Relaxed surfaces of Ga2MnIr3 (Immm)

Miller indices refer to the conventional cell with roughly a = 4.3 Å, b = 12.8 Å, c = 6.0 Å. A slab's termination, or an adsorbate's site, needn't be the most stable one. Unless it was free, the lattice is the bulk crystal's, which may come from another functional.

A (010) slab (8 Ga, 12 Ir and 4 Mn atoms), relaxed in r2SCAN with the first 8 atoms held:
24
Lattice="4.2689 0 0 0 6.0773 0 0 0 25.0503" pbc="T T F"
Ga 0 0 11.479
Ir 2.134 1.485 11.479
Ga 0 3.039 11.479
Ir 2.134 4.592 11.479
Ir 0 1.495 13.572
Mn 2.134 3.039 13.608
Ir 0 4.583 13.572
Ga 2.134 0 13.701
Mn 0 0 7.046
Ga 0 3.039 7.084
Ir 2.134 1.595 7.344
Ir 2.134 4.483 7.344
Ga 2.134 0 9.271
Ir 0 1.503 9.407
Mn 2.134 3.039 9.38
Ir 0 4.574 9.407
Ir 2.134 1.539 15.738
Ga 0 3.039 15.68
Ir 2.134 4.539 15.738
Mn 0 0 15.779
Ir 0 1.57 17.766
Ir 0 4.507 17.766
Ga 2.134 0 17.94
Ga 2.134 3.039 18.112

A (100) slab (24 Ga, 36 Ir and 12 Mn atoms), relaxed in r2SCAN:
72
Lattice="6.0773 0 0 0 12.823 0 0 0 24.9923" pbc="T T F"
Ga 0 -0.001 6.894
Ga 3.039 4.156 6.999
Mn 0 4.323 7.007
Mn 0 8.5 7.007
Ga 3.039 8.666 6.999
Ga 3.039 -0.001 7.075
Ir 1.494 2.073 7.286
Ir 4.583 2.073 7.286
Ir 1.632 6.411 7.316
Ir 4.445 6.411 7.316
Ir 1.494 10.749 7.286
Ir 4.583 10.749 7.286
Mn 3.039 2.118 9.289
Ga 0 2.203 9.308
Ir 1.541 4.286 9.305
Ir 4.536 4.286 9.305
Ga 0 6.411 9.263
Ir 1.541 8.537 9.304
Ir 4.536 8.537 9.304
Ga 0 10.619 9.308
Mn 3.039 10.704 9.29
Ir 1.486 0 9.36
Ir 4.591 0 9.36
Ga 3.039 6.411 9.363
Ga 0 0 11.445
Ga 3.039 0 11.413
Ir 1.502 2.104 11.448
Ir 4.575 2.104 11.448
Ga 3.039 4.196 11.402
Mn 0 4.274 11.408
Ir 1.53 6.412 11.432
Ir 4.547 6.412 11.432
Mn 0 8.549 11.408
Ga 3.039 8.627 11.402
Ir 1.502 10.719 11.448
Ir 4.575 10.719 11.448
Ir 1.536 4.307 13.544
Ir 4.541 4.307 13.544
Ga 3.039 6.411 13.547
Ir 1.536 8.515 13.544
Ir 4.541 8.515 13.544
Ir 1.509 0 13.56
Ir 4.569 0 13.56
Mn 3.039 2.137 13.584
Ga 0 2.216 13.59
Ga 0 6.411 13.579
Ga 0 10.607 13.59
Mn 3.039 10.686 13.584
Ga 0 0 15.629
Ir 1.553 6.412 15.632
Ir 4.525 6.412 15.632
Ga 3.039 0 15.729
Ir 1.498 2.126 15.688
Ir 4.58 2.126 15.688
Ga 3.039 4.209 15.684
Mn 0 4.293 15.703
Mn 0 8.53 15.703
Ga 3.039 8.615 15.684
Ir 1.498 10.697 15.688
Ir 4.58 10.697 15.688
Ir 1.406 0.001 17.676
Ir 4.671 0.001 17.676
Ir 1.544 4.339 17.706
Ir 4.533 4.339 17.706
Ir 1.544 8.486 17.706
Ir 4.533 8.486 17.706
Ga 0 6.412 17.917
Mn 3.039 2.089 17.985
Ga 0 2.255 17.993
Ga 0 10.569 17.994
Mn 3.039 10.734 17.985
Ga 3.039 6.412 18.099

A (110) slab (24 Ga, 36 Ir and 12 Mn atoms, net moment 0.6 μB), relaxed in r2SCAN:
72
Lattice="6.0773 0 0 0 13.515 0 0 0 26.4711" pbc="T T F"
Ga 0 0.284 7.339
Ga 0 6.948 7.43
Ir 1.683 1.981 8.042
Ir 4.394 1.981 8.042
Ir 1.604 8.787 8.047
Ir 4.473 8.787 8.047
Mn 0 4.007 8.295
Ga 3.039 4.156 8.297
Ga 0 10.737 8.314
Mn 3.039 10.943 8.277
Ir 1.525 5.999 9.209
Ir 4.552 5.999 9.209
Ir 1.469 12.796 9.184
Ir 4.608 12.796 9.184
Ga 0 1.428 9.907
Mn 0 8.108 9.901
Ga 3.039 8.054 9.918
Mn 3.039 1.246 9.95
Ir 1.541 3.403 10.546
Ir 4.537 3.403 10.546
Ir 1.512 10.184 10.541
Ir 4.566 10.184 10.541
Ga 0 5.393 11.188
Ga 3.039 5.386 11.212
Ga 0 12.146 11.17
Ga 3.039 12.167 11.184
Ir 1.476 0.626 11.918
Ir 4.601 0.626 11.918
Ir 1.538 7.392 11.911
Ir 4.539 7.392 11.911
Ga 3.039 2.64 12.484
Mn 0 2.727 12.544
Ga 0 9.409 12.49
Mn 3.039 9.482 12.531
Ir 1.548 4.733 13.241
Ir 4.529 4.733 13.241
Ir 1.49 11.494 13.23
Ir 4.587 11.494 13.23
Mn 0 6.745 13.94
Mn 3.039 13.5 13.927
Ga 0 0.072 13.987
Ga 3.039 6.819 13.981
Ir 1.563 2.086 14.553
Ir 4.515 2.086 14.553
Ir 1.5 8.835 14.56
Ir 4.577 8.835 14.56
Ga 0 4.06 15.287
Ga 3.039 4.082 15.301
Ga 0 10.842 15.259
Ga 3.039 10.835 15.283
Ir 1.527 6.043 15.93
Ir 4.55 6.043 15.93
Ir 1.498 12.824 15.925
Ir 4.579 12.824 15.925
Mn 0 1.466 16.521
Ga 3.039 1.284 16.564
Mn 3.039 8.12 16.57
Ga 0 8.173 16.553
Ir 1.569 3.432 17.288
Ir 4.508 3.432 17.288
Ir 1.513 10.228 17.262
Ir 4.564 10.228 17.262
Mn 0 5.284 18.194
Ga 3.039 5.49 18.157
Ga 0 12.071 18.174
Mn 3.039 12.22 18.176
Ir 1.355 0.731 18.429
Ir 4.722 0.731 18.429
Ir 1.434 7.44 18.424
Ir 4.643 7.44 18.424
Ga 3.039 9.279 19.041
Ga 3.039 2.428 19.132

A (011) slab (32 Ga, 48 Ir and 16 Mn atoms), relaxed in r2SCAN:
96
Lattice="8.5378 0 0 0 14.1903 0 0 0 25.3035" pbc="T T F"
Ga 8.531 2.794 7.28
Ga 2.141 9.889 7.28
Ir -0.001 5.202 7.882
Ir 4.273 5.164 7.898
Ir 2.135 12.298 7.882
Ir 6.4 12.26 7.898
Ga 2.198 0.625 8.102
Ga 6.342 0.595 8.093
Ga 4.331 7.69 8.093
Ga 8.474 7.72 8.102
Ir 2.118 3.187 8.57
Ir 6.414 3.183 8.578
Ir 0.016 10.282 8.57
Ir 4.257 10.277 8.578
Mn 2.139 5.849 8.888
Mn 6.402 5.851 8.902
Mn 4.271 12.946 8.902
Mn 8.534 12.944 8.888
Ir 4.277 1.286 9.444
Ir 8.529 1.278 9.401
Ir 2.143 8.373 9.401
Ir 6.395 8.382 9.444
Ga 4.263 3.798 9.904
Ga 6.408 10.893 9.904
Ga 0.002 3.851 9.955
Ga 2.132 10.946 9.955
Ir 4.26 6.443 10.418
Ir 0.011 6.457 10.431
Ir 6.413 13.538 10.418
Ir 2.124 13.552 10.431
Mn 2.129 1.97 10.801
Mn 6.41 1.963 10.803
Mn 0.006 9.065 10.801
Mn 4.263 9.058 10.803
Ir 2.139 4.569 11.323
Ir 6.397 4.569 11.316
Ir 4.275 11.664 11.316
Ir 8.533 11.665 11.323
Ga 0 0.112 11.7
Ga 4.268 0.109 11.687
Ga 2.135 7.207 11.7
Ga 6.404 7.204 11.686
Ir 0 2.672 12.222
Ir 4.269 2.664 12.216
Ir 2.134 9.767 12.222
Ir 6.403 9.759 12.216
Ga 4.268 5.201 12.648
Ga 6.404 12.296 12.648
Ga -0.001 5.21 12.656
Ga 2.135 12.305 12.656
Ir 6.404 0.643 13.082
Ir 2.134 0.652 13.087
Ir 0 7.747 13.087
Ir 4.269 7.739 13.082
Ga 2.135 3.207 13.617
Ga 6.404 3.204 13.603
Ga -0.001 10.302 13.617
Ga 4.269 10.299 13.603
Ir 2.128 5.842 13.988
Ir 6.408 5.841 13.98
Ir 0.006 12.937 13.987
Ir 4.264 12.937 13.98
Mn 4.275 1.346 14.502
Mn 8.532 1.353 14.501
Mn 2.141 8.448 14.501
Mn 6.398 8.441 14.502
Ir 4.28 3.954 14.873
Ir 8.528 3.968 14.886
Ir 6.392 11.049 14.873
Ir 2.144 11.063 14.885
Ga 4.271 6.56 15.349
Ga 6.402 13.655 15.348
Ga 8.533 6.613 15.399
Ga 2.14 13.708 15.399
Ir 2.126 2.03 15.859
Ir 6.412 2.038 15.903
Ir 0.009 9.124 15.859
Ir 4.26 9.133 15.903
Mn 2.133 4.56 16.402
Mn 6.407 4.562 16.415
Mn 0.001 11.655 16.401
Mn 4.265 11.657 16.416
Ir 4.285 0.129 16.734
Ir 8.527 0.133 16.726
Ir 2.146 7.229 16.725
Ir 6.387 7.224 16.734
Ga 0.062 2.721 17.21
Ga 4.206 2.691 17.201
Ga 2.073 9.816 17.21
Ga 6.467 9.786 17.201
Ir 0.003 5.246 17.406
Ir 4.268 5.209 17.422
Ir 2.13 12.342 17.406
Ir 6.404 12.304 17.422
Ga 6.41 0.522 18.023
Ga 4.263 7.617 18.023
